Relaxed structures from a DFT study of an adlayer of atomic C on Si-terminated NiSi2(111)

They can include metastable forms and reference structures, such as a clean host or a free molecule. Learned potentials proposed many of the starting structures, and made any amorphous part.

A slab (10 C, 36 Ni and 72 Si atoms), relaxed in rev-vdW-DF2 with the first 54 atoms held:
118
Lattice="11.5344 0 0 -5.7672 9.9891 0 0 0 25" pbc="T T F"
Si 0 2.22 6
Si 3.845 2.22 6
Si 7.69 2.22 6
Si -1.922 5.55 6
Si 1.922 5.55 6
Si 5.767 5.55 6
Si -3.845 8.879 6
Si 0 8.879 6
Si 3.845 8.879 6
Ni 1.922 1.11 6.785
Ni 5.767 1.11 6.785
Ni 9.612 1.11 6.785
Ni 0 4.44 6.785
Ni 3.845 4.44 6.785
Ni 7.69 4.44 6.785
Ni -1.922 7.769 6.785
Ni 1.922 7.769 6.785
Ni 5.767 7.769 6.785
Si 0 0 7.57
Si 3.845 0 7.57
Si 7.69 0 7.57
Si -1.922 3.33 7.57
Si 1.922 3.33 7.57
Si 5.767 3.33 7.57
Si -3.845 6.659 7.57
Si 0 6.659 7.57
Si 3.845 6.659 7.57
Si 1.922 1.11 9.139
Si 5.767 1.11 9.139
Si 9.612 1.11 9.139
Si 0 4.44 9.139
Si 3.845 4.44 9.139
Si 7.69 4.44 9.139
Si -1.922 7.769 9.139
Si 1.922 7.769 9.139
Si 5.767 7.769 9.139
Ni 0 0 9.924
Ni 3.845 0 9.924
Ni 7.69 0 9.924
Ni -1.922 3.33 9.924
Ni 1.922 3.33 9.924
Ni 5.767 3.33 9.924
Ni -3.845 6.659 9.924
Ni 0 6.659 9.924
Ni 3.845 6.659 9.924
Si 0 2.22 10.709
Si 3.845 2.22 10.709
Si 7.69 2.22 10.709
Si -1.922 5.55 10.709
Si 1.922 5.55 10.709
Si 5.767 5.55 10.709
Si -3.845 8.879 10.709
Si 0 8.879 10.709
Si 3.845 8.879 10.709
Si 7.685 0.059 12.268
Si 1.924 3.261 12.305
Si 5.748 3.288 12.309
Si -1.897 3.369 12.297
Si 3.846 6.594 12.255
Si 7.672 6.583 12.287
Si 0.031 6.697 12.298
Si -5.708 9.94 12.288
Si -1.905 9.93 12.317
Ni 3.845 8.834 12.846
Ni 0.014 2.205 13.049
Ni -1.867 5.595 12.969
Ni -3.801 8.756 13.021
Ni 7.717 2.328 13.102
Ni 1.934 5.489 13.11
Ni 5.737 5.52 13.119
Ni 0.044 8.935 13.121
Ni 3.851 2.104 13.198
Si 9.624 1.088 13.708
Si 3.804 4.327 13.726
Si 1.928 7.708 13.725
Si 1.902 1.014 13.887
Si -0.048 4.494 13.859
Si 7.743 4.554 13.893
Si -1.898 7.723 13.923
Si 5.662 7.73 13.895
Si 5.918 1.131 13.991
Si 3.539 8.955 15.036
Si -4.093 8.749 15.288
Si 7.919 2.17 15.494
Si -0.267 2.711 15.536
Ni 1.353 8.952 15.507
Si 4.024 2.117 15.629
Si 4.996 5.104 15.648
Si 1.928 5.399 15.585
Si -0.841 9.031 15.781
Ni 0.91 0.816 15.89
Ni 9.799 0.953 15.925
Si -2.698 5.061 16.012
Ni 5.353 8.499 16.034
Ni -0.288 5.084 16.136
Ni -1.752 7.085 16.315
Ni 6.122 1.156 16.378
C 4.104 0.497 16.52
C 3.503 5.809 16.471
C 5.228 3.356 16.572
Ni 3.2 3.816 16.817
Si 0.496 7.194 16.844
C 8.177 3.469 16.904
Ni 6.749 4.865 16.903
C -3.321 8.061 16.937
C -0.261 3.485 17.332
Si 3.632 7.416 17.32
Si 6.686 7.031 17.394
Si -3.151 9.858 17.363
Si 1.41 2.635 17.494
C 1.938 8.231 17.471
Si 7.795 0.12 17.573
Si 9.67 2.641 17.622
C 1.203 0.839 18.005
C 9.492 0.848 18.009
Si 6.399 2.858 18.026
C 5.235 8.043 18.041
Si 5.339 9.908 17.98

A slab (10 C, 36 Ni and 72 Si atoms), relaxed in rev-vdW-DF2 with the first 54 atoms held:
118
Lattice="11.5344 0 0 -5.7672 9.9891 0 0 0 25" pbc="T T F"
Si 0 2.22 6
Si 3.845 2.22 6
Si 7.69 2.22 6
Si -1.922 5.55 6
Si 1.922 5.55 6
Si 5.767 5.55 6
Si -3.845 8.879 6
Si 0 8.879 6
Si 3.845 8.879 6
Ni 1.922 1.11 6.785
Ni 5.767 1.11 6.785
Ni 9.612 1.11 6.785
Ni 0 4.44 6.785
Ni 3.845 4.44 6.785
Ni 7.69 4.44 6.785
Ni -1.922 7.769 6.785
Ni 1.922 7.769 6.785
Ni 5.767 7.769 6.785
Si 0 0 7.57
Si 3.845 0 7.57
Si 7.69 0 7.57
Si -1.922 3.33 7.57
Si 1.922 3.33 7.57
Si 5.767 3.33 7.57
Si -3.845 6.659 7.57
Si 0 6.659 7.57
Si 3.845 6.659 7.57
Si 1.922 1.11 9.139
Si 5.767 1.11 9.139
Si 9.612 1.11 9.139
Si 0 4.44 9.139
Si 3.845 4.44 9.139
Si 7.69 4.44 9.139
Si -1.922 7.769 9.139
Si 1.922 7.769 9.139
Si 5.767 7.769 9.139
Ni 0 0 9.924
Ni 3.845 0 9.924
Ni 7.69 0 9.924
Ni -1.922 3.33 9.924
Ni 1.922 3.33 9.924
Ni 5.767 3.33 9.924
Ni -3.845 6.659 9.924
Ni 0 6.659 9.924
Ni 3.845 6.659 9.924
Si 0 2.22 10.709
Si 3.845 2.22 10.709
Si 7.69 2.22 10.709
Si -1.922 5.55 10.709
Si 1.922 5.55 10.709
Si 5.767 5.55 10.709
Si -3.845 8.879 10.709
Si 0 8.879 10.709
Si 3.845 8.879 10.709
Si 7.687 0.058 12.269
Si 1.923 3.261 12.304
Si 5.746 3.284 12.309
Si -1.901 3.374 12.295
Si 3.849 6.593 12.256
Si 7.671 6.582 12.287
Si 0.033 6.697 12.299
Si -5.706 9.943 12.288
Si -1.906 9.929 12.318
Ni 3.85 8.835 12.845
Ni 0.007 2.213 13.041
Ni -1.867 5.6 12.971
Ni -3.802 8.755 13.023
Ni 7.717 2.326 13.103
Ni 1.937 5.489 13.11
Ni 5.737 5.516 13.12
Ni 0.047 8.936 13.126
Ni 3.845 2.101 13.2
Si 9.626 1.088 13.711
Si 3.804 4.324 13.725
Si 1.931 7.707 13.725
Si 1.892 1.016 13.893
Si -0.047 4.494 13.858
Si 7.744 4.552 13.894
Si -1.897 7.726 13.922
Si 5.665 7.726 13.895
Si 5.915 1.134 13.99
Si 3.548 8.946 15.035
Si -4.084 8.74 15.294
Si 7.923 2.159 15.493
Si -0.251 2.693 15.526
Ni 1.365 8.943 15.514
Si 4.027 2.108 15.633
Si 4.998 5.097 15.647
Si 1.933 5.393 15.586
Si -0.832 9.024 15.78
Ni 0.922 0.802 15.905
Ni 9.807 0.943 15.927
Si -2.694 5.055 16.012
Ni 5.359 8.489 16.037
Ni -0.284 5.071 16.135
Ni -1.744 7.078 16.314
Ni 6.128 1.145 16.379
C 4.11 0.488 16.525
C 3.507 5.802 16.474
C 5.232 3.349 16.573
Ni 3.205 3.809 16.821
Si 0.502 7.185 16.845
C 8.182 3.46 16.901
Ni 6.752 4.856 16.9
C -3.312 8.049 16.947
C -0.255 3.47 17.323
Si 3.637 7.407 17.325
Si 6.692 7.021 17.397
Si -3.143 9.847 17.372
Si 1.417 2.623 17.497
C 1.942 8.222 17.478
Si 7.8 0.11 17.578
Si 9.674 2.63 17.617
C 1.211 0.828 18.017
C 9.498 0.839 18.01
Si 6.406 2.851 18.024
C 5.241 8.034 18.043
Si 5.346 9.899 17.985

A slab (11 C, 36 Ni and 72 Si atoms), relaxed in rev-vdW-DF2 with the first 54 atoms held:
119
Lattice="11.5344 0 0 -5.7672 9.9891 0 0 0 25" pbc="T T F"
Si 0 2.22 6
Si 3.845 2.22 6
Si 7.69 2.22 6
Si -1.922 5.55 6
Si 1.922 5.55 6
Si 5.767 5.55 6
Si -3.845 8.879 6
Si 0 8.879 6
Si 3.845 8.879 6
Ni 1.922 1.11 6.785
Ni 5.767 1.11 6.785
Ni 9.612 1.11 6.785
Ni 0 4.44 6.785
Ni 3.845 4.44 6.785
Ni 7.69 4.44 6.785
Ni -1.922 7.769 6.785
Ni 1.922 7.769 6.785
Ni 5.767 7.769 6.785
Si 0 0 7.57
Si 3.845 0 7.57
Si 7.69 0 7.57
Si -1.922 3.33 7.57
Si 1.922 3.33 7.57
Si 5.767 3.33 7.57
Si -3.845 6.659 7.57
Si 0 6.659 7.57
Si 3.845 6.659 7.57
Si 1.922 1.11 9.139
Si 5.767 1.11 9.139
Si 9.612 1.11 9.139
Si 0 4.44 9.139
Si 3.845 4.44 9.139
Si 7.69 4.44 9.139
Si -1.922 7.769 9.139
Si 1.922 7.769 9.139
Si 5.767 7.769 9.139
Ni 0 0 9.924
Ni 3.845 0 9.924
Ni 7.69 0 9.924
Ni -1.922 3.33 9.924
Ni 1.922 3.33 9.924
Ni 5.767 3.33 9.924
Ni -3.845 6.659 9.924
Ni 0 6.659 9.924
Ni 3.845 6.659 9.924
Si 0 2.22 10.709
Si 3.845 2.22 10.709
Si 7.69 2.22 10.709
Si -1.922 5.55 10.709
Si 1.922 5.55 10.709
Si 5.767 5.55 10.709
Si -3.845 8.879 10.709
Si 0 8.879 10.709
Si 3.845 8.879 10.709
Si 0.06 0.003 12.321
Si 7.776 0.081 12.299
Si -1.874 3.326 12.257
Si 1.979 3.315 12.322
Si 5.693 3.374 12.296
Si 0.118 6.596 12.274
Si 7.697 6.576 12.275
Si 3.882 6.712 12.305
Si -1.932 9.941 12.261
Ni 0.054 8.87 12.88
Ni 0.035 2.243 13.039
Ni 7.658 2.424 13.015
Ni -1.842 5.509 13.02
Ni -3.797 8.755 13.008
Ni 3.819 2.101 13.13
Ni 3.882 8.952 13.072
Ni 2.044 5.533 13.188
Ni 5.716 5.579 13.174
Si 5.851 1.059 13.725
Si -1.785 7.719 13.714
Si 0.083 4.432 13.821
Si 1.993 7.797 13.8
Si 1.848 0.997 13.91
Si 9.612 1.215 13.893
Si 3.922 4.3 13.977
Si 7.703 4.662 14.017
Si 5.793 7.812 13.951
Si 0.126 8.768 15.146
Si 7.678 2.43 15.304
Si -3.493 8.519 15.32
Si 4.209 2.018 15.437
Si -1.712 5.207 15.469
Si 2.234 5.496 15.617
Si 5.463 5.922 15.749
Ni 2.247 8.799 15.808
Si 5.088 9.354 15.756
Ni 6.218 0.856 15.913
Ni -1.467 7.405 15.919
Ni 1.419 0.487 16.088
Ni 9.149 0.918 16.09
Si 0.335 2.775 16.191
Ni 7.67 5.59 16.288
Ni 4.011 4.052 16.401
C 3.745 6.184 16.442
C -1.131 3.801 16.53
C 1.842 3.859 16.515
C 3.221 1.005 16.695
Ni 0.31 5.294 16.708
C 7.466 3.672 16.799
Ni 6.576 7.82 16.806
Si 5.807 2.901 17.288
Si 9.052 2.956 17.396
Si 4.574 0.005 17.473
Si 3.525 7.681 17.459
C 0.62 1.577 17.617
Si 2.315 2.354 17.62
Si 0.341 7.333 17.615
Si -2.961 7.278 17.741
C 5.04 8.69 17.658
Si 7.588 0.268 17.948
C -1.327 8.199 17.894
C 1.871 8.394 17.858
Si 10.755 0.511 18.035
C 5.955 1.128 17.973
C 9.115 1.292 18.194

A slab (11 C, 36 Ni and 72 Si atoms), relaxed in rev-vdW-DF2 with the first 54 atoms held:
119
Lattice="11.5344 0 0 -5.7672 9.9891 0 0 0 25" pbc="T T F"
Si 0 2.22 6
Si 3.845 2.22 6
Si 7.69 2.22 6
Si -1.922 5.55 6
Si 1.922 5.55 6
Si 5.767 5.55 6
Si -3.845 8.879 6
Si 0 8.879 6
Si 3.845 8.879 6
Ni 1.922 1.11 6.785
Ni 5.767 1.11 6.785
Ni 9.612 1.11 6.785
Ni 0 4.44 6.785
Ni 3.845 4.44 6.785
Ni 7.69 4.44 6.785
Ni -1.922 7.769 6.785
Ni 1.922 7.769 6.785
Ni 5.767 7.769 6.785
Si 0 0 7.57
Si 3.845 0 7.57
Si 7.69 0 7.57
Si -1.922 3.33 7.57
Si 1.922 3.33 7.57
Si 5.767 3.33 7.57
Si -3.845 6.659 7.57
Si 0 6.659 7.57
Si 3.845 6.659 7.57
Si 1.922 1.11 9.139
Si 5.767 1.11 9.139
Si 9.612 1.11 9.139
Si 0 4.44 9.139
Si 3.845 4.44 9.139
Si 7.69 4.44 9.139
Si -1.922 7.769 9.139
Si 1.922 7.769 9.139
Si 5.767 7.769 9.139
Ni 0 0 9.924
Ni 3.845 0 9.924
Ni 7.69 0 9.924
Ni -1.922 3.33 9.924
Ni 1.922 3.33 9.924
Ni 5.767 3.33 9.924
Ni -3.845 6.659 9.924
Ni 0 6.659 9.924
Ni 3.845 6.659 9.924
Si 0 2.22 10.709
Si 3.845 2.22 10.709
Si 7.69 2.22 10.709
Si -1.922 5.55 10.709
Si 1.922 5.55 10.709
Si 5.767 5.55 10.709
Si -3.845 8.879 10.709
Si 0 8.879 10.709
Si 3.845 8.879 10.709
Si -1.896 9.953 12.25
Si 0.082 0.04 12.345
Si 7.818 0.089 12.298
Si -1.872 3.291 12.318
Si 1.907 3.295 12.339
Si 5.676 3.371 12.295
Si 0.092 6.617 12.254
Si 7.673 6.575 12.275
Si 3.881 6.695 12.28
Ni 0.102 8.903 12.89
Ni 7.629 2.408 13.031
Ni -1.881 5.513 13.029
Ni -3.765 8.766 12.964
Ni 3.963 8.923 12.998
Ni 3.791 2.118 13.133
Ni 2.008 5.522 13.117
Ni 5.69 5.577 13.15
Ni 0.026 2.241 13.365
Si -1.741 7.73 13.688
Si 2.032 7.803 13.71
Si 5.81 1.062 13.755
Si 1.917 0.945 13.915
Si 0.033 4.545 13.864
Si 9.568 1.127 13.97
Si 3.869 4.343 13.951
Si 7.651 4.637 14
Si 5.838 7.793 14.001
Si -3.465 8.501 15.247
Si 0.233 8.794 15.169
Si 7.474 2.412 15.313
Si 4.069 2.018 15.462
Si 2.027 5.439 15.548
Si -2.027 5.278 15.583
Si 4.275 8.864 15.707
Si 5.198 5.853 15.753
Si 0.045 2.754 15.864
Ni -1.455 7.476 15.88
Ni 2.147 7.872 15.922
Ni 1.43 0.341 16.045
Ni 8.748 0.704 16.043
Ni 6.004 0.862 15.973
Ni 3.785 4.05 16.335
Ni 7.346 5.488 16.317
C -1.385 3.763 16.444
C 1.598 3.806 16.417
Ni 6.289 7.866 16.395
C 3.466 6.24 16.47
Ni 0.075 5.251 16.592
C 3.067 1.037 16.756
C 7.248 3.601 16.852
C 0.312 1.453 17.238
Si 8.858 2.846 17.333
Si 5.589 2.865 17.361
Si 1.921 2.317 17.483
Si -3.196 7.236 17.495
Si -1.405 9.944 17.529
C 4.849 8.552 17.616
Si 0.113 7.206 17.749
Si 10.504 0.381 17.759
Si 3.379 7.495 17.855
C -1.557 8.136 17.871
Si 7.368 0.162 18.02
C 5.751 1.057 18.026
C 1.671 8.263 17.989
C 8.904 1.174 18.132

A slab (11 C, 36 Ni and 72 Si atoms), relaxed in rev-vdW-DF2 with the first 54 atoms held:
119
Lattice="11.5344 0 0 -5.7672 9.9891 0 0 0 25" pbc="T T F"
Si 0 2.22 6
Si 3.845 2.22 6
Si 7.69 2.22 6
Si -1.922 5.55 6
Si 1.922 5.55 6
Si 5.767 5.55 6
Si -3.845 8.879 6
Si 0 8.879 6
Si 3.845 8.879 6
Ni 1.922 1.11 6.785
Ni 5.767 1.11 6.785
Ni 9.612 1.11 6.785
Ni 0 4.44 6.785
Ni 3.845 4.44 6.785
Ni 7.69 4.44 6.785
Ni -1.922 7.769 6.785
Ni 1.922 7.769 6.785
Ni 5.767 7.769 6.785
Si 0 0 7.57
Si 3.845 0 7.57
Si 7.69 0 7.57
Si -1.922 3.33 7.57
Si 1.922 3.33 7.57
Si 5.767 3.33 7.57
Si -3.845 6.659 7.57
Si 0 6.659 7.57
Si 3.845 6.659 7.57
Si 1.922 1.11 9.139
Si 5.767 1.11 9.139
Si 9.612 1.11 9.139
Si 0 4.44 9.139
Si 3.845 4.44 9.139
Si 7.69 4.44 9.139
Si -1.922 7.769 9.139
Si 1.922 7.769 9.139
Si 5.767 7.769 9.139
Ni 0 0 9.924
Ni 3.845 0 9.924
Ni 7.69 0 9.924
Ni -1.922 3.33 9.924
Ni 1.922 3.33 9.924
Ni 5.767 3.33 9.924
Ni -3.845 6.659 9.924
Ni 0 6.659 9.924
Ni 3.845 6.659 9.924
Si 0 2.22 10.709
Si 3.845 2.22 10.709
Si 7.69 2.22 10.709
Si -1.922 5.55 10.709
Si 1.922 5.55 10.709
Si 5.767 5.55 10.709
Si -3.845 8.879 10.709
Si 0 8.879 10.709
Si 3.845 8.879 10.709
Si 0.018 6.58 12.249
Si 7.779 0.013 12.273
Si 0.058 0.103 12.349
Si -1.905 3.323 12.335
Si 1.932 3.251 12.324
Si 5.793 3.35 12.289
Si 3.871 6.686 12.262
Si 7.644 6.703 12.301
Si -1.891 9.979 12.255
Ni 0.06 8.831 12.886
Ni 3.886 2.148 13.027
Ni -2.01 5.543 13.016
Ni 1.995 5.461 13.047
Ni 7.688 2.231 13.059
Ni 5.728 5.622 13.073
Ni 3.95 8.905 13.08
Ni -3.797 8.955 13.058
Ni 0.038 2.294 13.351
Si 1.972 7.725 13.65
Si -1.859 7.761 13.699
Si 5.834 0.987 13.771
Si 3.939 4.314 13.801
Si -0.061 4.599 13.842
Si 9.62 1.158 13.857
Si 7.57 4.485 13.969
Si 5.873 7.891 13.999
Si 1.969 1.114 14.116
Si 0.109 8.738 15.162
Si 4.079 1.956 15.404
Si 2.223 5.132 15.42
Si -3.42 8.743 15.436
Si 3.526 9.12 15.413
Si 5.292 6.044 15.478
Si -2.377 5.081 15.742
Si -0.224 2.729 15.847
Si 6.647 3.036 15.81
Ni 1.834 7.515 15.826
Ni 8.678 1.308 15.88
Ni -1.532 7.372 15.855
Ni 5.989 0.822 16.003
Ni -0.013 5.505 16.028
Ni 4.373 4.084 16.075
C 9.581 3.317 16.342
C 1.125 3.979 16.318
C 3.565 6.049 16.316
Ni 2.487 0.745 16.448
Ni 6.354 7.796 16.402
Ni 6.892 5.157 16.815
C 4.678 8.656 16.968
C 0.484 1.432 17.109
C 3.595 2.57 17.299
Si -3.281 6.91 17.373
Si 10.538 0.413 17.477
Si 1.764 2.765 17.471
Si 3.411 7.43 17.501
Si -1.625 9.543 17.542
Si 8.505 2.756 17.736
Si 0.084 6.976 17.724
C 6.793 3.422 17.757
Si 5.336 2.265 17.934
C -1.648 7.736 17.918
C 1.693 7.986 17.923
Si 1.603 9.838 17.941
C 8.852 0.975 18.018
C 5.674 0.489 18.093

A slab (12 C, 36 Ni and 72 Si atoms), relaxed in rev-vdW-DF2 with the first 54 atoms held:
120
Lattice="11.5344 0 0 -5.7672 9.9891 0 0 0 25" pbc="T T F"
Si 0 2.22 6
Si 3.845 2.22 6
Si 7.69 2.22 6
Si -1.922 5.55 6
Si 1.922 5.55 6
Si 5.767 5.55 6
Si -3.845 8.879 6
Si 0 8.879 6
Si 3.845 8.879 6
Ni 1.922 1.11 6.785
Ni 5.767 1.11 6.785
Ni 9.612 1.11 6.785
Ni 0 4.44 6.785
Ni 3.845 4.44 6.785
Ni 7.69 4.44 6.785
Ni -1.922 7.769 6.785
Ni 1.922 7.769 6.785
Ni 5.767 7.769 6.785
Si 0 0 7.57
Si 3.845 0 7.57
Si 7.69 0 7.57
Si -1.922 3.33 7.57
Si 1.922 3.33 7.57
Si 5.767 3.33 7.57
Si -3.845 6.659 7.57
Si 0 6.659 7.57
Si 3.845 6.659 7.57
Si 1.922 1.11 9.139
Si 5.767 1.11 9.139
Si 9.612 1.11 9.139
Si 0 4.44 9.139
Si 3.845 4.44 9.139
Si 7.69 4.44 9.139
Si -1.922 7.769 9.139
Si 1.922 7.769 9.139
Si 5.767 7.769 9.139
Ni 0 0 9.924
Ni 3.845 0 9.924
Ni 7.69 0 9.924
Ni -1.922 3.33 9.924
Ni 1.922 3.33 9.924
Ni 5.767 3.33 9.924
Ni -3.845 6.659 9.924
Ni 0 6.659 9.924
Ni 3.845 6.659 9.924
Si 0 2.22 10.709
Si 3.845 2.22 10.709
Si 7.69 2.22 10.709
Si -1.922 5.55 10.709
Si 1.922 5.55 10.709
Si 5.767 5.55 10.709
Si -3.845 8.879 10.709
Si 0 8.879 10.709
Si 3.845 8.879 10.709
Si 3.889 6.703 12.241
Si 0.074 0.151 12.306
Si -1.893 3.293 12.336
Si 2 3.335 12.308
Si 5.812 3.305 12.301
Si 0.037 6.574 12.261
Si 7.683 6.661 12.283
Si -1.95 9.949 12.254
Si 1.959 9.972 12.298
Ni -0.036 8.772 12.901
Ni 3.896 2.125 13.015
Ni 5.752 5.562 13.011
Ni 3.945 8.928 12.97
Ni -1.971 5.5 13.064
Ni 2.06 5.579 13.105
Ni -3.864 8.921 13.115
Ni 7.696 2.19 13.184
Ni 0.119 2.35 13.256
Si 5.795 0.938 13.777
Si 3.967 4.284 13.849
Si -1.95 7.714 13.773
Si 1.955 7.835 13.844
Si 5.776 7.826 13.759
Si 9.735 1.179 13.863
Si 7.604 4.483 13.928
Si 0.038 4.624 13.872
Si 1.972 1.134 14.13
Si -0.113 8.732 15.168
Si 3.965 9.057 15.313
Si 4.138 1.998 15.379
Si 2.224 5.428 15.432
Si 5.395 6.189 15.426
Si -3.518 8.874 15.51
Si -2.129 5.211 15.552
Si 6.94 2.809 15.718
Ni 8.573 1.045 15.781
Si 0.155 2.862 15.889
Ni 6.01 0.776 16.038
Ni -1.724 7.441 15.997
Ni 1.885 8.539 16.003
Ni 4.669 4.108 16.133
Ni 7.11 5.009 16.209
Ni 0.079 5.439 16.346
C 3.746 6.023 16.265
C -1.405 3.723 16.383
C 1.499 4.035 16.371
Ni 2.467 0.893 16.532
C 0.605 1.328 16.769
C -3.206 6.258 16.84
Ni 6.747 7.505 16.769
C 5.042 8.536 16.94
Si 10.769 0.337 17.327
Si 2.737 3.03 17.287
Si 3.538 7.5 17.33
Si 8.948 2.827 17.427
C 7.291 3.548 17.528
Si 4.373 0.037 17.644
Si 0.375 7.254 17.622
C 9.152 1.058 17.858
C -1.243 8.177 17.878
Si 7.587 0.049 17.953
C 4.25 3.582 18.035
C 1.959 8.175 18.032
C 5.94 0.888 18.178
Si 5.797 2.717 18.153
Si -2.92 7.454 18.192

A slab (12 C, 36 Ni and 72 Si atoms), relaxed in rev-vdW-DF2 with the first 54 atoms held:
120
Lattice="11.5344 0 0 -5.7672 9.9891 0 0 0 25" pbc="T T F"
Si 0 2.22 6
Si 3.845 2.22 6
Si 7.69 2.22 6
Si -1.922 5.55 6
Si 1.922 5.55 6
Si 5.767 5.55 6
Si -3.845 8.879 6
Si 0 8.879 6
Si 3.845 8.879 6
Ni 1.922 1.11 6.785
Ni 5.767 1.11 6.785
Ni 9.612 1.11 6.785
Ni 0 4.44 6.785
Ni 3.845 4.44 6.785
Ni 7.69 4.44 6.785
Ni -1.922 7.769 6.785
Ni 1.922 7.769 6.785
Ni 5.767 7.769 6.785
Si 0 0 7.57
Si 3.845 0 7.57
Si 7.69 0 7.57
Si -1.922 3.33 7.57
Si 1.922 3.33 7.57
Si 5.767 3.33 7.57
Si -3.845 6.659 7.57
Si 0 6.659 7.57
Si 3.845 6.659 7.57
Si 1.922 1.11 9.139
Si 5.767 1.11 9.139
Si 9.612 1.11 9.139
Si 0 4.44 9.139
Si 3.845 4.44 9.139
Si 7.69 4.44 9.139
Si -1.922 7.769 9.139
Si 1.922 7.769 9.139
Si 5.767 7.769 9.139
Ni 0 0 9.924
Ni 3.845 0 9.924
Ni 7.69 0 9.924
Ni -1.922 3.33 9.924
Ni 1.922 3.33 9.924
Ni 5.767 3.33 9.924
Ni -3.845 6.659 9.924
Ni 0 6.659 9.924
Ni 3.845 6.659 9.924
Si 0 2.22 10.709
Si 3.845 2.22 10.709
Si 7.69 2.22 10.709
Si -1.922 5.55 10.709
Si 1.922 5.55 10.709
Si 5.767 5.55 10.709
Si -3.845 8.879 10.709
Si 0 8.879 10.709
Si 3.845 8.879 10.709
Si 0.016 6.609 12.242
Si 0.1 0.113 12.335
Si -1.843 3.288 12.321
Si 1.971 3.331 12.315
Si 5.793 3.328 12.271
Si 3.886 6.694 12.254
Si 7.662 6.673 12.3
Si -1.929 9.965 12.251
Si 2.021 9.96 12.307
Ni -0.004 8.816 12.905
Ni 3.921 2.149 12.994
Ni 7.723 2.225 13.044
Ni -1.967 5.504 13.042
Ni 4.021 8.872 13.032
Ni 1.986 5.621 13.076
Ni 5.73 5.562 13.073
Ni -3.812 8.911 13.134
Ni 0.126 2.315 13.341
Si 5.837 0.992 13.756
Si 3.857 4.336 13.759
Si 7.627 4.447 13.811
Si -1.901 7.709 13.774
Si 9.694 1.148 13.894
Si 0.03 4.617 13.851
Si 1.99 7.867 13.863
Si 5.889 7.75 14.018
Si 2.032 1.098 14.144
Si -0.057 8.683 15.162
Si 4.151 1.965 15.347
Si 2.039 5.605 15.441
Si 4.071 9.022 15.379
Si 7.306 2.531 15.48
Si -2.093 5.12 15.485
Si 5.25 5.755 15.483
Si -3.457 8.828 15.533
Si 0.13 2.735 15.795
Ni 6.007 0.761 16.009
Ni 8.866 0.954 15.976
Ni 3.685 4.036 16.015
Ni -1.649 7.365 15.991
Ni 1.931 8.62 16.033
Ni 7.151 4.801 16.051
C 1.514 3.975 16.263
C 3.621 6.061 16.288
C -1.404 3.652 16.412
Ni 0.042 5.32 16.364
Ni 2.681 0.793 16.562
C -3.242 6.181 16.609
Ni 6.681 7.389 16.583
C 5.105 8.539 17.012
C 0.747 1.452 17.096
C 3.763 2.57 17.349
C 7.114 3.364 17.32
Si 3.578 7.51 17.358
Si 10.839 0.364 17.468
Si 8.878 2.769 17.478
Si 0.404 7.15 17.613
Si 5.603 2.374 17.726
Si 1.93 2.843 17.688
Si -1.361 9.755 17.725
C -1.267 7.931 17.967
C 1.97 8.105 18.043
Si 1.89 9.957 18.044
C 9.202 1.034 18.064
Si -2.998 7.258 18.077
C 5.961 0.665 18.177

A slab (36 Ni and 72 Si atoms), relaxed in rev-vdW-DF2 with the first 54 atoms held:
108
Lattice="11.5344 0 0 -5.7672 9.9891 0 0 0 25" pbc="T T F"
Si 0 2.22 6
Si 3.845 2.22 6
Si 7.69 2.22 6
Si -1.922 5.55 6
Si 1.922 5.55 6
Si 5.767 5.55 6
Si -3.845 8.879 6
Si 0 8.879 6
Si 3.845 8.879 6
Ni 1.922 1.11 6.785
Ni 5.767 1.11 6.785
Ni 9.612 1.11 6.785
Ni 0 4.44 6.785
Ni 3.845 4.44 6.785
Ni 7.69 4.44 6.785
Ni -1.922 7.769 6.785
Ni 1.922 7.769 6.785
Ni 5.767 7.769 6.785
Si 0 0 7.57
Si 3.845 0 7.57
Si 7.69 0 7.57
Si -1.922 3.33 7.57
Si 1.922 3.33 7.57
Si 5.767 3.33 7.57
Si -3.845 6.659 7.57
Si 0 6.659 7.57
Si 3.845 6.659 7.57
Si 1.922 1.11 9.139
Si 5.767 1.11 9.139
Si 9.612 1.11 9.139
Si 0 4.44 9.139
Si 3.845 4.44 9.139
Si 7.69 4.44 9.139
Si -1.922 7.769 9.139
Si 1.922 7.769 9.139
Si 5.767 7.769 9.139
Ni 0 0 9.924
Ni 3.845 0 9.924
Ni 7.69 0 9.924
Ni -1.922 3.33 9.924
Ni 1.922 3.33 9.924
Ni 5.767 3.33 9.924
Ni -3.845 6.659 9.924
Ni 0 6.659 9.924
Ni 3.845 6.659 9.924
Si 0 2.22 10.709
Si 3.845 2.22 10.709
Si 7.69 2.22 10.709
Si -1.922 5.55 10.709
Si 1.922 5.55 10.709
Si 5.767 5.55 10.709
Si -3.845 8.879 10.709
Si 0 8.879 10.709
Si 3.845 8.879 10.709
Si -1.888 3.31 12.271
Si 1.957 3.31 12.271
Si 5.801 3.31 12.271
Si -3.811 6.639 12.271
Si 0.034 6.64 12.271
Si 3.879 6.64 12.271
Si -5.733 9.969 12.271
Si -1.888 9.969 12.271
Si 1.957 9.969 12.271
Ni 0.037 2.198 13.064
Ni 3.881 2.198 13.064
Ni 7.726 2.199 13.064
Ni -1.886 5.528 13.064
Ni 1.959 5.528 13.064
Ni 5.804 5.528 13.064
Ni -3.808 8.858 13.065
Ni 0.037 8.858 13.065
Ni 3.882 8.858 13.065
Si 1.962 1.087 13.851
Si 5.806 1.087 13.851
Si 9.651 1.087 13.851
Si 0.039 4.417 13.851
Si 3.884 4.417 13.851
Si 7.729 4.417 13.851
Si -1.883 7.747 13.851
Si 1.962 7.747 13.851
Si 5.807 7.747 13.851
Si 0.056 2.188 15.443
Si 3.901 2.188 15.443
Si 7.746 2.188 15.443
Si -1.866 5.518 15.443
Si 1.978 5.517 15.443
Si 5.823 5.517 15.443
Si -3.789 8.847 15.443
Si 0.056 8.847 15.443
Si 3.901 8.847 15.443
Ni 1.979 1.078 16.158
Ni 5.823 1.078 16.158
Ni 9.668 1.078 16.158
Ni 0.056 4.407 16.158
Ni 3.901 4.407 16.158
Ni 7.746 4.407 16.158
Ni -1.866 7.737 16.158
Ni 1.978 7.737 16.158
Ni 5.823 7.737 16.158
Si -1.867 3.298 16.882
Si 1.978 3.298 16.882
Si 5.823 3.297 16.882
Si -3.789 6.627 16.882
Si 0.056 6.627 16.882
Si 3.901 6.627 16.882
Si -5.711 9.957 16.882
Si -1.867 9.957 16.882
Si 1.978 9.957 16.882
